Relaxed crystal structures

CsNdTe2 (R-3m), relaxed in r2SCAN:
{"group": "R-3m", "cell": {"a": 4.665, "c": 26.826}, "sites": [["Cs", "3a", 0, 0, 0], ["Nd", "3b", 0, 0, 0.5], ["Te", "6c", 0, 0, 0.2317]]}

Cs2NdYTe4 (P2/m), relaxed in r2SCAN:
{"group": "P2/m", "cell": {"a": 7.977, "b": 4.603, "c": 9.316, "beta": 106.57}, "sites": [["Nd", "1a", 0, 0, 0], ["Y", "1e", 0.5, 0.5, 0], ["Cs", "1f", 0, 0.5, 0.5], ["Cs", "1g", 0.5, 0, 0.5], ["Te", "2m", 0.724, 0, 0.191], ["Te", "2n", 0.2378, 0.5, 0.1939]]}

CsNdTeSe (R3m), relaxed in r2SCAN:
{"group": "R3m", "cell": {"a": 4.515, "c": 26.064}, "sites": [["Cs", "3a", 0, 0, 0], ["Nd", "3a", 0, 0, 0.4909], ["Te", "3a", 0, 0, 0.228], ["Se", "3a", 0, 0, 0.7661]]}

Cs2NdScTe4 (Pmma), relaxed in r2SCAN:
{"group": "Pmma", "cell": {"a": 17.786, "b": 4.508, "c": 7.825}, "sites": [["Nd", "2a", 0, 0, 0], ["Sc", "2d", 0, 0.5, 0.5], ["Cs", "2e", 0.25, 0, 0.3361], ["Cs", "2f", 0.25, 0.5, 0.8322], ["Te", "4i", 0.0918, 0, 0.651], ["Te", "4j", 0.0959, 0.5, 0.1839]]}

Cs2NdTbTe4 (P2/m), relaxed in r2SCAN:
{"group": "P2/m", "cell": {"a": 7.981, "b": 4.606, "c": 9.318, "beta": 106.57}, "sites": [["Nd", "1a", 0, 0, 0], ["Tb", "1e", 0.5, 0.5, 0], ["Cs", "1f", 0, 0.5, 0.5], ["Cs", "1g", 0.5, 0, 0.5], ["Te", "2m", 0.7244, 0, 0.1912], ["Te", "2n", 0.2375, 0.5, 0.194]]}

Cs2NdTbTe4 (Pmma), relaxed in r2SCAN:
{"group": "Pmma", "cell": {"a": 17.853, "b": 4.603, "c": 7.973}, "sites": [["Nd", "2a", 0, 0, 0], ["Tb", "2d", 0, 0.5, 0.5], ["Cs", "2e", 0.25, 0, 0.3343], ["Cs", "2f", 0.25, 0.5, 0.8327], ["Te", "4i", 0.0957, 0, 0.6607], ["Te", "4j", 0.0972, 0.5, 0.1729]]}

Cs2NdTbTe4 (P2/c), relaxed in r2SCAN:
{"group": "P2/c", "cell": {"a": 9.321, "b": 9.217, "c": 7.977, "beta": 106.6}, "sites": [["Nd", "2e", 0, 0.1264, 0.25], ["Tb", "2e", 0, 0.6237, 0.25], ["Cs", "2f", 0.5, 0.3755, 0.25], ["Cs", "2f", 0.5, 0.8746, 0.25], ["Te", "4g", 0.1939, 0.1298, 0.9773], ["Te", "4g", 0.1912, 0.6202, 0.9844]]}
